Relaxed structures from a DFT study of Si on O's site in HfZrO4 (P21)

They can include metastable forms and reference structures, such as a clean host or a free molecule. Learned potentials proposed many of the starting structures, and made any amorphous part.

A periodic cell (Hf32O127SiZr32, charge +6), relaxed in r2SCAN:
192
Lattice="10.1016 -10.1551 -0.0009 -10.1016 -10.1551 0.0009 -10.097 0 -10.5312" pbc="T T T"
Hf -13.982 -15.26 -10.395
Hf -8.966 -15.155 -10.399
Hf -13.964 -10.183 -10.441
Hf -3.878 -10.171 -10.396
Hf -19.061 -10.14 -10.42
Hf -8.941 -10.148 -10.378
Hf -13.916 -5.085 -10.377
Hf -8.926 -5.089 -10.379
O -12.886 -11.905 -9.834
O -7.899 -11.946 -9.839
O -2.83 -11.937 -9.833
O -13.014 -6.905 -9.765
O -7.899 -6.852 -9.838
O -2.828 -6.866 -9.837
O -7.662 -17.321 -9.617
O -17.762 -11.632 -9.604
O -15.611 -8.926 -9.457
O -5.243 -8.907 -9.398
O -5.249 -14.056 -9.333
O -10.295 -13.94 -9.336
O -10.348 -8.886 -9.348
O -0.132 -8.877 -9.297
O -10.285 -3.791 -9.341
O -5.229 -3.836 -9.348
O -10.25 -16.46 -9.177
O -15.187 -11.527 -9.209
O -5.237 -11.464 -9.148
O -10.276 -11.412 -9.125
O -0.126 -11.412 -9.14
O -5.228 -6.362 -9.14
O -10.293 -6.339 -9.142
O -5.377 -16.756 -8.859
O -13.112 -9.482 -8.651
O -7.949 -9.424 -8.663
O -7.909 -4.266 -8.656
O -12.97 -14.522 -8.638
O -7.944 -14.547 -8.635
O -2.887 -14.522 -8.632
O -2.887 -9.456 -8.631
Si -6.516 -18.02 -8.38
O -7.744 -19.311 -8.27
Zr -13.868 -12.762 -8.072
Zr -8.908 -12.675 -8.078
Zr -3.864 -12.684 -8.083
Zr -8.918 -7.613 -8.067
Zr -3.866 -7.611 -8.09
Zr -9.191 -17.721 -7.972
Zr -16.379 -10.579 -7.963
Zr -13.778 -7.692 -7.957
Zr -8.982 -2.563 -8.049
Zr -11.292 -10.155 -7.783
Zr -6.241 -10.15 -7.771
Zr -6.223 -5.06 -7.758
Zr -11.261 -5.037 -7.753
Zr -11.294 -15.206 -7.726
Zr -6.224 -15.1 -7.697
Zr -1.243 -10.192 -7.725
O -7.282 -17.051 -7.177
O -7.208 -11.998 -7.193
O -2.167 -11.996 -7.204
O -7.228 -6.859 -7.208
O -2.102 -6.943 -7.218
O -12.23 -6.807 -7.171
O -5.585 -18.816 -7.066
O -12.303 -11.905 -7.129
O -7.366 -1.78 -7.007
O -9.918 -13.956 -6.672
O -4.851 -13.92 -6.658
O -10.023 -8.888 -6.69
O -4.888 -8.871 -6.721
O -9.916 -3.811 -6.671
O -4.885 -3.734 -6.666
O 0.226 -8.93 -6.587
O -9.93 -11.409 -6.489
O -4.867 -11.397 -6.487
O -15.052 -11.295 -6.487
O -9.897 -6.338 -6.473
O -4.841 -6.316 -6.484
O -9.941 -16.484 -6.44
O -4.846 -16.464 -6.386
O 0.131 -11.459 -6.444
O -12.599 -9.176 -6.153
O -7.246 -14.486 -5.978
O -2.199 -14.48 -5.986
O -7.3 -9.376 -6.04
O -2.198 -9.413 -5.976
O -7.25 -4.306 -5.972
O -2.229 -4.299 -6.014
Hf -6.238 -7.603 -5.473
Hf -11.236 -12.703 -5.437
Hf -6.212 -12.665 -5.433
Hf -1.225 -12.74 -5.421
Hf -11.276 -7.565 -5.434
Hf -1.216 -7.621 -5.403
Hf -6.239 -2.55 -5.373
Hf -6.147 -17.588 -5.297
Hf -8.931 -15.198 -5.085
Hf -3.843 -15.189 -5.075
Hf -13.888 -10.269 -5.05
Hf -8.934 -10.146 -5.128
Hf -3.9 -10.143 -5.127
Hf -8.91 -5.078 -5.107
Hf -3.894 -5.055 -5.102
Hf 0.96 -10.259 -4.99
O -7.876 -11.909 -4.552
O -2.86 -11.938 -4.573
O -7.91 -6.863 -4.577
O -2.849 -6.842 -4.578
O 2.209 -6.806 -4.593
O -2.832 -16.973 -4.539
O 2.215 -11.868 -4.493
O -2.811 -1.81 -4.536
O -5.182 -19.048 -4.296
O -5.252 -13.96 -4.065
O -0.179 -13.95 -4.058
O -10.343 -8.889 -4.11
O -5.267 -8.885 -4.125
O -0.206 -3.81 -4.072
O -0.247 -8.893 -4.009
O -5.24 -3.797 -4.049
O -0.195 -16.491 -3.873
O -10.278 -11.43 -3.867
O -5.231 -11.431 -3.892
O -0.169 -6.353 -3.861
O -5.237 -6.336 -3.867
O -5.215 -16.492 -3.816
O -0.209 -11.42 -3.837
O 4.899 -11.442 -3.849
O 2.289 -9.318 -3.67
O -2.868 -19.603 -3.373
O -7.944 -14.491 -3.366
O -2.864 -14.476 -3.351
O 2.184 -14.477 -3.369
O -7.972 -9.418 -3.401
O -2.904 -9.418 -3.377
O -2.892 -4.371 -3.35
Zr -8.974 -7.614 -2.855
Zr -3.853 -7.602 -2.852
Zr -3.827 -17.775 -2.802
Zr -8.926 -12.697 -2.809
Zr -3.865 -12.679 -2.809
Zr 1.192 -12.71 -2.773
Zr 1.185 -7.599 -2.81
Zr -3.851 -2.554 -2.75
Zr -6.289 -10.208 -2.569
Zr -6.249 -15.199 -2.458
Zr -1.187 -15.215 -2.468
Zr -11.282 -10.157 -2.479
Zr 3.835 -10.176 -2.513
Zr -1.183 -5.071 -2.484
Zr -6.222 -5.028 -2.493
Zr -1.239 -10.122 -2.433
O -7.294 -6.829 -1.971
O -2.151 -17.046 -1.92
O -7.246 -11.99 -1.881
O 2.888 -11.969 -1.908
O -2.184 -11.946 -1.912
O -2.191 -6.881 -1.897
O 2.864 -6.863 -1.939
O -2.139 -1.821 -1.915
O -4.908 -8.917 -1.509
O 5.183 -8.901 -1.516
O -4.875 -13.961 -1.407
O 0.193 -13.972 -1.387
O -9.952 -8.884 -1.421
O 0.165 -8.867 -1.413
O -4.866 -3.812 -1.389
O 0.157 -3.795 -1.414
O -4.864 -16.516 -1.208
O 0.226 -16.509 -1.182
O -9.873 -11.411 -1.169
O -4.88 -11.433 -1.231
O 0.185 -11.42 -1.211
O 5.236 -11.429 -1.209
O -4.855 -6.34 -1.202
O 0.184 -6.335 -1.213
O -7.345 -9.405 -0.834
O 2.778 -9.386 -0.825
O -2.204 -14.476 -0.717
O 2.837 -14.496 -0.713
O -2.241 -9.368 -0.715
O 7.88 -9.389 -0.725
O -2.219 -4.321 -0.705
O 2.818 -4.287 -0.719
Hf -6.247 -7.678 -0.516
Hf -1.192 -17.769 -0.197
Hf -6.204 -12.723 -0.201
Hf -1.172 -12.684 -0.185
Hf 3.875 -12.703 -0.166
Hf -1.172 -7.587 -0.182
Hf 3.857 -7.627 -0.204
Hf -1.179 -2.533 -0.174

A periodic cell (Hf16O63SiZr16, charge +6), relaxed in r2SCAN:
96
Lattice="-0.0046 0 10.5321 10.0993 0 5.2652 -0.0023 10.1551 5.266" pbc="T T T"
O 2.367 0.42 1.951
Zr 1.259 2.498 2.507
Zr 3.979 0.179 3.333
O 3.035 3.026 3.341
O 0.185 6.293 3.786
O 0.255 1.219 3.898
O 0.269 3.734 4.01
O 5.416 1.319 4.051
O 2.726 5.53 4.303
O 7.955 0.654 4.663
O 2.791 0.838 4.762
Hf 3.939 2.609 5.235
Hf 1.104 4.982 5.392
O 2.303 8.574 5.907
O 7.328 3.366 6.029
O 2.261 3.367 6.084
O 4.916 6.313 6.437
O 4.852 1.193 6.544
O 9.986 1.256 6.547
O 4.91 3.796 6.686
O 2.374 6.121 6.803
O 7.282 5.885 7.135
O 7.294 0.745 7.222
O 4.401 8.818 7.229
O 2.132 0.691 7.333
Zr 1.039 7.501 7.68
Zr 1.187 2.507 7.768
Zr 6.241 2.494 7.762
Zr 6.173 7.566 7.752
Zr 8.925 5.011 7.982
Zr 3.879 5.094 8.023
Zr 8.98 0.001 8.102
O 7.941 3.253 8.647
O 2.83 3.362 8.725
O 7.772 8.371 8.675
O 0.094 6.311 9.06
O 5.184 6.327 9.142
O 0.155 1.249 9.168
O 5.232 1.215 9.164
O 0.191 3.769 9.347
O 5.232 3.795 9.284
O 0.284 8.816 9.306
O 2.651 6.146 9.49
O 7.987 0.746 9.834
O 7.936 5.764 9.772
O 4.867 8.886 9.764
O 2.796 0.671 10.034
Hf 8.978 2.515 10.348
Hf 8.862 7.538 10.285
Hf 3.922 2.571 10.351
Hf 6.334 4.935 10.627
Hf 1.204 5.044 10.643
Hf 6.381 0.018 10.693
Hf 3.832 7.346 10.682
Hf 1.113 10.151 10.788
Hf 6.292 10.035 10.906
O 7.284 3.153 11.242
O 2.27 8.486 11.224
O 2.324 3.371 11.332
O 7.276 8.225 11.301
O 4.68 1.003 11.717
O 5.01 6.144 11.741
O 9.932 6.325 11.735
O 9.872 1.259 11.798
O 4.935 3.625 11.888
O 9.94 3.782 11.907
O 9.906 8.829 11.9
O 2.424 5.99 12.13
O 7.298 5.601 12.375
O 5.073 8.753 12.397
O 7.117 0.677 12.479
Zr 1.156 7.583 12.928
Zr 6.313 2.54 13.061
Zr 6.452 7.329 13.081
Zr 3.897 4.92 13.218
Zr 8.944 4.965 13.339
Zr 3.836 10.024 13.387
O 7.962 3.199 13.946
O 2.803 8.194 13.888
O 7.875 8.463 13.989
O 5.091 6.392 14.368
O 0.098 8.832 14.548
O 5.285 3.849 14.586
O 7.754 5.97 14.925
O 4.61 9.094 15.363
Hf 3.593 7.152 15.616
Hf 8.892 7.612 15.641
Hf 8.926 2.504 15.705
Hf 0.899 10.115 15.893
Hf 6.272 5.071 15.967
O 7.111 8.369 16.511
Si 3.544 9.828 16.554
O 9.962 6.286 16.9
O 10.021 3.77 17.197
O 9.84 8.845 17.179
Zr 8.849 10.149 18.628

A periodic cell (Hf32O127SiZr32, charge +6), relaxed in r2SCAN:
192
Lattice="10.1016 -10.1551 -0.0009 -10.1016 -10.1551 0.0009 -10.097 0 -10.5312" pbc="T T T"
Hf -13.929 -15.233 -10.367
Hf -8.922 -15.227 -10.353
Hf -13.787 -10.154 -10.421
Hf -8.934 -10.151 -10.357
Hf -19.312 -10.111 -10.423
Hf -13.967 -5.069 -10.363
Hf -8.988 -5.144 -10.379
Hf -3.881 -10.148 -10.34
O -17.935 -11.704 -9.963
Si -16.669 -10.464 -9.861
O -7.88 -17.059 -9.799
O -2.868 -11.975 -9.82
O -13.084 -11.93 -9.764
O -7.931 -11.949 -9.827
O -12.912 -6.857 -9.804
O -7.869 -6.817 -9.78
O -2.816 -6.808 -9.8
O -10.309 -13.957 -9.367
O -15.522 -9.152 -9.399
O -15.252 -13.971 -9.337
O -5.261 -13.995 -9.333
O -10.314 -8.873 -9.316
O -5.242 -8.87 -9.312
O -0.178 -8.845 -9.259
O -10.279 -3.789 -9.312
O -0.214 -11.422 -9.186
O -5.219 -16.594 -9.148
O -10.255 -16.49 -9.12
O -10.35 -11.427 -9.119
O -5.233 -11.428 -9.075
O -10.252 -6.329 -9.118
O -5.221 -6.329 -9.122
O -7.718 -3.986 -8.91
O -15.876 -11.516 -8.661
O -17.854 -9.709 -8.651
O -12.961 -14.453 -8.605
O -7.952 -14.534 -8.616
O -2.899 -14.529 -8.613
O -13.065 -9.427 -8.643
O -7.949 -9.435 -8.6
O -2.879 -9.424 -8.602
Zr -8.928 -12.683 -8.07
Zr -13.883 -7.554 -8.05
Zr -9.081 -2.587 -8.14
Zr -8.912 -17.724 -8.025
Zr -13.99 -12.722 -7.998
Zr -3.872 -12.686 -8.045
Zr -8.897 -7.632 -8.031
Zr -3.876 -7.608 -8.042
Zr -6.234 -15.241 -7.76
Zr -11.279 -15.226 -7.744
Zr -11.288 -10.133 -7.703
Zr -6.238 -10.15 -7.709
Zr -1.217 -10.122 -7.69
Zr -11.32 -5.093 -7.733
Zr -6.2 -5.057 -7.731
Zr -16.218 -9.951 -7.325
O -7.146 -17.158 -7.187
O -7.233 -11.976 -7.174
O -2.131 -11.965 -7.18
O -12.259 -6.895 -7.156
O -2.155 -6.898 -7.171
O -12.367 -11.918 -7.131
O -7.269 -6.739 -7.13
O -9.938 -3.821 -6.757
O -9.94 -13.955 -6.685
O -4.877 -13.967 -6.706
O -9.937 -8.878 -6.659
O -4.866 -8.877 -6.655
O 0.22 -8.9 -6.658
O -14.821 -8.794 -6.557
O -4.899 -3.787 -6.617
O -9.868 -16.51 -6.493
O -4.844 -16.471 -6.484
O 0.314 -11.452 -6.532
O -9.933 -11.411 -6.476
O -4.869 -6.318 -6.466
O -4.883 -11.431 -6.375
O -9.923 -6.338 -6.448
O -5.105 -1.243 -6.254
O -7.379 -4.057 -6.175
O -7.255 -14.507 -6.012
O -2.185 -14.462 -5.99
O -2.183 -9.423 -5.95
O -7.297 -9.325 -5.982
O -2.206 -4.32 -5.978
O -12.291 -9.424 -5.937
O 2.815 -9.342 -5.87
Hf -6.25 -12.745 -5.451
Hf -1.144 -12.698 -5.458
Hf -11.287 -12.687 -5.43
Hf -11.257 -7.62 -5.398
Hf -6.192 -7.621 -5.408
Hf -1.158 -7.609 -5.434
Hf -6.184 -17.678 -5.342
Hf -3.843 -15.243 -5.15
Hf -6.179 -2.659 -5.177
Hf -8.942 -15.22 -5.111
Hf -8.926 -10.154 -5.105
Hf -8.89 -5.075 -5.141
Hf -3.802 -5.129 -5.069
Hf -13.92 -10.175 -4.978
Hf -3.861 -10.177 -5.046
Hf 1.128 -10.141 -5.048
O -2.829 -17.034 -4.551
O 2.242 -11.883 -4.646
O -2.826 -6.883 -4.556
O -2.78 -11.972 -4.539
O -7.838 -11.871 -4.547
O -7.845 -6.796 -4.521
O 2.236 -6.819 -4.546
O -2.859 -1.807 -4.524
O -5.199 -13.989 -4.119
O -0.132 -13.972 -4.122
O -5.263 -8.938 -4.073
O -0.194 -3.796 -4.085
O -10.27 -8.871 -4.046
O -0.206 -8.871 -4.048
O 4.847 -8.892 -4.025
O -5.181 -3.886 -3.997
O -5.189 -16.501 -3.88
O -0.144 -16.49 -3.867
O -10.286 -11.412 -3.882
O -0.18 -11.431 -3.865
O -0.16 -6.342 -3.886
O -5.209 -6.392 -3.838
O -5.1 -11.456 -3.653
O 4.898 -11.462 -3.714
O 2.289 -14.41 -3.469
O -2.827 -14.556 -3.396
O -7.923 -14.49 -3.416
O -2.863 -9.415 -3.352
O -2.884 -19.58 -3.304
O 2.134 -9.467 -3.321
O -7.936 -9.436 -3.286
O -2.857 -4.374 -3.334
Zr -3.863 -17.747 -2.765
Zr -3.747 -12.833 -2.839
Zr -8.935 -12.699 -2.832
Zr 1.201 -12.684 -2.805
Zr -8.905 -7.589 -2.813
Zr -3.852 -7.648 -2.779
Zr 1.215 -7.621 -2.796
Zr -3.848 -2.556 -2.713
Zr -6.238 -15.247 -2.57
Zr -1.127 -15.251 -2.48
Zr -6.278 -10.25 -2.485
Zr -11.279 -10.136 -2.485
Zr -1.164 -10.111 -2.472
Zr -1.169 -5.086 -2.495
Zr 3.863 -10.125 -2.414
Zr -6.217 -5.1 -2.448
O 2.958 -6.984 -1.969
O -2.15 -17.037 -1.89
O -7.224 -12.121 -1.945
O 2.859 -11.968 -1.902
O -7.209 -6.929 -1.872
O -2.151 -6.881 -1.914
O -2.166 -1.801 -1.91
O -2.424 -11.744 -1.737
O 0.16 -13.932 -1.434
O -4.968 -13.847 -1.423
O -9.925 -8.852 -1.394
O -4.903 -8.932 -1.422
O 0.198 -8.878 -1.39
O 5.263 -8.865 -1.361
O -4.879 -3.824 -1.377
O 0.188 -3.809 -1.394
O 0.203 -16.486 -1.197
O -4.834 -16.442 -1.216
O -9.952 -11.421 -1.231
O 0.108 -11.423 -1.199
O -4.838 -6.352 -1.19
O 0.226 -6.354 -1.221
O 5.219 -11.424 -1.127
O -2.266 -14.376 -0.784
O 2.782 -4.575 -0.835
O 2.829 -14.502 -0.735
O 2.845 -9.396 -0.664
O 7.944 -9.418 -0.661
O -2.172 -9.297 -0.739
O -2.201 -4.33 -0.701
O -7.308 -9.482 -0.557
O -5.469 -11.188 -0.492
Hf -1.191 -17.737 -0.154
Hf -6.205 -7.551 -0.186
Hf -1.138 -7.584 -0.176
Hf 3.892 -7.593 -0.163
Hf -1.247 -2.552 -0.212
Hf -6.456 -13.105 -0.113
Hf -1.205 -12.673 -0.144
Hf 3.854 -12.696 -0.145

A periodic cell (Hf16O63SiZr16, charge +5, atomic moments summing to 0.5 μB), relaxed in r2SCAN:
96
Lattice="-0.0046 0 10.5321 10.0993 0 5.2652 -0.0023 10.1551 5.266" pbc="T T T"
O 2.149 0.73 1.939
Zr 1.224 2.695 2.361
Zr 4.038 0.034 2.685
O 0.069 1.194 3.294
O 2.896 3.289 3.325
O 0.035 6.236 3.8
O 5.127 1.286 3.862
O 0.178 3.715 3.967
O 2.323 0.718 4.42
O 7.826 0.866 4.536
Hf 3.832 2.587 5.093
Hf 1.102 5.032 5.311
Hf 6.189 0.033 5.408
O 2.142 3.278 5.897
O 7.26 3.36 5.944
O 2.292 8.256 6.029
O 4.789 1.253 6.396
O 4.823 6.34 6.397
O 4.814 3.8 6.58
O 2.213 5.629 6.983
O 7.157 0.861 7.082
O 7.175 5.817 7.116
O 0.346 9.235 7.197
O 2.284 0.899 7.293
Zr 1.133 2.639 7.706
Zr 6.204 2.598 7.663
Zr 1.388 7.277 7.736
Zr 6.222 7.58 7.699
Zr 8.834 4.987 7.939
Zr 3.911 5.045 8.001
Zr 3.956 0.04 8.097
Si 1.265 10.054 8.489
O 7.892 3.239 8.59
O 2.844 3.354 8.622
O 2.543 8.758 8.594
O 7.749 8.406 8.736
O 0.175 1.254 9.126
O 5.282 1.294 9.102
O 0.084 6.43 9.093
O 5.158 6.361 9.106
O 0.177 3.872 9.228
O 5.224 3.832 9.253
O 5.103 8.906 9.322
O 2.626 6.166 9.502
O 0.224 9.146 9.614
O 7.785 5.79 9.688
O 7.907 0.712 9.765
O 2.933 0.805 9.879
Hf 8.88 2.498 10.306
Hf 3.882 2.565 10.313
Hf 8.745 7.461 10.317
Hf 3.874 7.62 10.384
Hf 6.183 5.04 10.644
Hf 1.152 5.116 10.59
Hf 6.258 0.01 10.698
O 7.252 3.269 11.193
O 2.247 3.385 11.181
Hf 1.226 10.025 11.237
O 2.327 8.335 11.451
O 7.524 8.635 11.456
O 4.866 1.287 11.711
O 9.888 1.263 11.725
O 4.828 6.351 11.669
O 9.96 6.473 11.697
O 9.857 3.878 11.839
O 4.898 3.808 11.89
O 4.965 8.876 11.944
O 2.192 5.753 12.296
O 7.257 5.912 12.278
O 7.194 0.73 12.452
Zr 6.242 2.553 12.976
Zr 6.226 7.59 13.005
Zr 1.278 7.404 13.17
Zr 8.599 9.998 13.23
Zr 3.873 5.045 13.26
Zr 8.872 5.153 13.275
O 7.912 3.344 13.84
O 7.939 8.257 13.965
O 2.691 8.61 14.054
O 5.178 6.332 14.32
O 5.212 3.811 14.56
O 5.258 8.875 14.587
O 2.657 6.012 14.841
O 0.009 8.802 14.871
O 7.852 5.872 15.037
Hf 8.889 2.596 15.504
Hf 3.887 7.596 15.567
Hf 8.941 7.627 15.703
Hf 1.352 9.955 15.837
Hf 6.219 5.082 15.889
O 7.311 8.413 16.561
O 9.911 6.28 16.947
O 9.879 3.717 17.066
O 4.895 8.879 17.188
O 9.989 8.778 17.5
Zr 8.846 10.135 18.693

A periodic cell (Hf32O127SiZr32, charge +5, atomic moments summing to 0.5 μB), relaxed in r2SCAN:
192
Lattice="10.1016 -10.1551 -0.0009 -10.1016 -10.1551 0.0009 -10.097 0 -10.5312" pbc="T T T"
Hf -18.881 -10.3 -10.471
Hf -13.972 -15.239 -10.373
Hf -8.926 -15.231 -10.363
Hf -13.946 -10.169 -10.351
Hf -8.929 -5.112 -10.434
Hf -8.907 -10.154 -10.309
Hf -3.867 -10.104 -10.339
Hf -14.003 -5.113 -10.334
O -7.941 -6.934 -9.854
O -7.842 -16.989 -9.816
O -12.94 -11.949 -9.781
O -7.852 -11.937 -9.754
O -12.937 -6.872 -9.788
O -2.844 -6.845 -9.828
O -7.849 -1.923 -9.816
O -2.518 -11.7 -9.574
O -10.288 -13.996 -9.304
O -5.235 -13.961 -9.298
O -15.331 -8.879 -9.314
O -10.303 -8.87 -9.293
O -5.247 -8.881 -9.306
O -5.249 -3.812 -9.305
O -10.215 -3.676 -9.33
O -10.314 -16.585 -9.149
O -5.201 -16.502 -9.091
O -15.308 -11.441 -9.088
O -10.266 -11.435 -9.052
O -5.118 -11.424 -9.101
O -10.294 -6.281 -9.135
O -5.247 -6.347 -9.134
O -2.841 -14.451 -8.654
O -2.872 -9.276 -8.663
O -7.886 -4.562 -8.69
O -7.942 -19.576 -8.589
O -7.952 -14.574 -8.588
O -12.992 -14.522 -8.597
O 0.334 -11.063 -8.629
O -13.023 -9.453 -8.554
O -7.94 -9.427 -8.56
Zr -8.839 -17.591 -8.082
Zr -8.92 -7.583 -8.052
Zr -3.887 -7.568 -8.057
Zr -13.917 -12.723 -8.038
Zr -8.902 -12.701 -8.015
Zr -3.902 -12.73 -8.005
Zr -13.927 -7.598 -8.024
Zr -8.719 -2.893 -8.026
Zr -1.499 -10.358 -7.777
Zr -16.139 -10.112 -7.794
Zr -11.294 -15.239 -7.717
Zr -6.225 -15.215 -7.702
Zr -6.237 -10.153 -7.714
Zr -11.269 -10.139 -7.695
Zr -11.308 -5.053 -7.699
Zr -6.151 -5.121 -7.713
Si 1.275 -10.257 -7.339
O -7.179 -11.999 -7.16
O 0.073 -8.956 -7.239
O -12.253 -6.859 -7.151
O -7.555 -1.398 -7.237
O -7.152 -17.044 -7.138
O -2.153 -12.101 -7.052
O -12.288 -11.946 -7.129
O -7.209 -6.874 -7.15
O -2.188 -6.867 -7.149
O -9.925 -13.99 -6.652
O -4.859 -8.886 -6.66
O -4.85 -13.97 -6.642
O -15.069 -8.859 -6.603
O -9.92 -8.866 -6.63
O -4.886 -3.8 -6.624
O -9.987 -3.734 -6.642
O -9.885 -16.566 -6.464
O -9.892 -6.303 -6.465
O -4.826 -16.487 -6.426
O -9.909 -11.426 -6.409
O -4.823 -11.434 -6.428
O -4.866 -6.336 -6.444
O -4.976 -1.251 -6.446
O 0.222 -11.169 -6.228
O -7.421 -4.035 -6.189
O 2.323 -9.44 -6.133
O -7.246 -14.485 -5.953
O -2.202 -9.441 -6.001
O -2.212 -4.309 -5.98
O -2.184 -14.492 -5.909
O -12.338 -9.363 -5.946
O -7.244 -9.42 -5.94
Hf -1.209 -7.658 -5.464
Hf -6.181 -17.677 -5.359
Hf -11.27 -12.699 -5.407
Hf -6.227 -12.694 -5.396
Hf -11.251 -7.604 -5.404
Hf -6.228 -7.647 -5.413
Hf -1.155 -12.705 -5.308
Hf -6.177 -2.555 -5.344
Hf -8.927 -15.236 -5.088
Hf -3.852 -15.222 -5.062
Hf -8.922 -10.156 -5.055
Hf -3.887 -10.159 -5.055
Hf -8.924 -5.077 -5.079
Hf -3.846 -5.09 -5.086
Hf -13.944 -10.166 -5.041
Hf 1.24 -10.278 -4.607
O -2.795 -6.871 -4.556
O -2.83 -17.02 -4.517
O -7.89 -11.947 -4.527
O -2.8 -11.92 -4.486
O -7.862 -6.818 -4.549
O 2.224 -6.846 -4.529
O -2.852 -1.797 -4.538
O 2.287 -11.995 -4.406
O -0.179 -8.903 -4.07
O 4.845 -8.894 -4.059
O -5.263 -3.824 -4.069
O -0.201 -3.821 -4.068
O -5.231 -13.962 -4.045
O -0.153 -13.99 -4.026
O -10.301 -8.887 -4.023
O -5.228 -8.887 -4.044
O -5.229 -16.507 -3.86
O -0.16 -16.503 -3.867
O -0.175 -6.361 -3.878
O -10.269 -11.433 -3.779
O -5.219 -11.426 -3.829
O 4.894 -11.436 -3.804
O -5.187 -6.353 -3.844
O -0.131 -11.51 -3.651
O 2.215 -14.547 -3.377
O -2.895 -19.616 -3.304
O -7.94 -14.506 -3.349
O -2.871 -14.502 -3.321
O -7.915 -9.413 -3.325
O -2.862 -9.436 -3.336
O -2.903 -4.372 -3.347
O 2.297 -9.334 -3.234
Zr -3.862 -17.764 -2.792
Zr -8.912 -12.719 -2.782
Zr -3.857 -12.687 -2.761
Zr -8.912 -7.616 -2.777
Zr -3.847 -7.625 -2.779
Zr 1.175 -7.568 -2.762
Zr -3.87 -2.558 -2.768
Zr 1.255 -12.805 -2.624
Zr -6.237 -15.234 -2.464
Zr -1.187 -15.239 -2.459
Zr -6.209 -10.137 -2.46
Zr -6.212 -5.113 -2.452
Zr -1.196 -5.12 -2.521
Zr -11.278 -10.153 -2.42
Zr -1.219 -10.17 -2.373
Zr 3.958 -10.155 -2.369
O -2.138 -17.075 -1.91
O -7.195 -6.912 -1.893
O -2.154 -6.926 -1.898
O 2.88 -6.88 -1.89
O -2.214 -1.821 -1.87
O -2.177 -11.967 -1.836
O -7.289 -11.886 -1.849
O 2.921 -11.941 -1.848
O -4.875 -13.971 -1.399
O 0.153 -14.008 -1.36
O -9.87 -8.932 -1.355
O -4.834 -8.886 -1.385
O 0.198 -8.906 -1.386
O 5.285 -8.886 -1.356
O 0.14 -3.859 -1.43
O -4.891 -3.825 -1.381
O -4.851 -16.507 -1.208
O 0.215 -16.521 -1.203
O -4.857 -11.427 -1.177
O -4.843 -6.351 -1.18
O 0.184 -6.367 -1.216
O 0.21 -11.463 -1.084
O 5.302 -11.443 -1.127
O 0.107 -1.337 -1.054
O -2.208 -14.498 -0.691
O 2.787 -14.42 -0.735
O 7.941 -9.385 -0.661
O -2.256 -4.356 -0.731
O 2.84 -4.332 -0.733
O -7.18 -9.4 -0.649
O -2.191 -9.41 -0.648
O 2.889 -9.435 -0.646
Hf -1.197 -17.754 -0.203
Hf -6.19 -12.73 -0.186
Hf -6.187 -7.605 -0.168
Hf 3.858 -7.621 -0.152
Hf -1.277 -2.668 -0.225
Hf -1.175 -12.708 -0.108
Hf 3.879 -12.688 -0.131
Hf -1.162 -7.614 -0.138

A periodic cell (Hf16O63SiZr16, charge +5, atomic moments summing to 0.6 μB), relaxed in r2SCAN:
96
Lattice="-0.0046 0 10.5321 10.0993 0 5.2652 -0.0023 10.1551 5.266" pbc="T T T"
O 2.015 0.885 1.717
Zr 1.282 2.823 2.398
Si 1.089 0.066 2.938
O 2.926 3.32 3.384
O 0.074 6.249 3.847
O 4.993 1.272 3.861
O 0.188 3.75 4.017
O 2.258 0.571 4.179
Hf 3.901 2.677 5.131
Hf 6.154 0.076 5.379
Hf 1.13 5.093 5.396
O 2.16 3.302 5.921
O 7.217 3.356 5.943
O 2.32 8.371 6.056
O 4.778 1.3 6.419
O 4.828 6.37 6.453
O 4.815 3.865 6.61
O 0.124 9.449 6.866
O 7.145 0.899 7.063
O 2.136 5.748 7.128
O 7.195 5.824 7.15
O 2.241 0.806 7.183
Zr 1.166 2.62 7.691
Zr 6.185 2.647 7.698
Zr 6.199 7.609 7.716
Zr 1.289 7.579 7.751
Zr 8.853 4.999 7.981
Zr 3.875 10.045 7.972
Zr 3.967 0.069 8.063
Zr 3.839 5.13 8.067
O 10.048 1.303 8.414
O 2.867 3.298 8.576
O 7.88 3.264 8.611
O 3.07 8.133 8.595
O 7.819 8.392 8.67
O 5.311 1.303 9.109
O 0.185 6.445 9.147
O 0.162 1.248 9.216
O 0.176 3.868 9.215
O 5.256 6.354 9.165
O 5.213 3.843 9.281
O 5.252 8.931 9.301
O 0.255 9.101 9.33
O 7.831 5.791 9.746
O 7.915 0.671 9.776
O 2.953 0.849 9.76
O 2.839 5.834 9.826
Hf 8.859 2.508 10.305
Hf 3.889 2.584 10.323
Hf 8.758 7.491 10.29
Hf 3.923 7.585 10.359
Hf 1.162 5.091 10.617
Hf 6.216 0.018 10.704
Hf 6.196 5.03 10.676
Hf 1.211 9.977 11.067
O 7.223 3.225 11.196
O 2.228 3.358 11.179
O 2.266 8.271 11.381
O 7.479 8.643 11.437
O 9.906 1.248 11.685
O 4.811 1.258 11.722
O 9.932 6.543 11.721
O 4.849 6.328 11.754
O 4.878 3.799 11.921
O 9.865 3.885 11.862
O 4.919 8.89 11.895
O 7.258 5.887 12.322
O 7.184 0.716 12.441
O 2.093 5.654 12.468
Zr 6.174 2.511 12.984
Zr 6.185 7.572 12.969
Zr 1.192 7.444 13.116
Zr 8.47 9.948 13.223
Zr 3.888 5.082 13.306
Zr 8.938 5.199 13.27
O 7.886 3.367 13.796
O 7.932 8.161 13.939
O 2.644 8.637 14.075
O 5.219 6.358 14.383
O 5.238 8.894 14.539
O 5.254 3.835 14.575
O 0.054 8.769 14.678
O 7.793 0.899 15.023
O 2.742 5.986 14.974
O 7.925 5.792 15.088
Hf 8.792 2.673 15.422
Hf 3.916 7.61 15.607
Hf 1.43 9.909 15.625
Hf 8.894 7.559 15.707
Hf 6.221 5.121 15.94
O 7.258 8.373 16.515
O 9.896 6.274 16.996
O 9.849 3.668 17.068
O 4.892 8.889 17.144
O 9.927 8.788 17.318
Zr 8.849 10.142 18.637
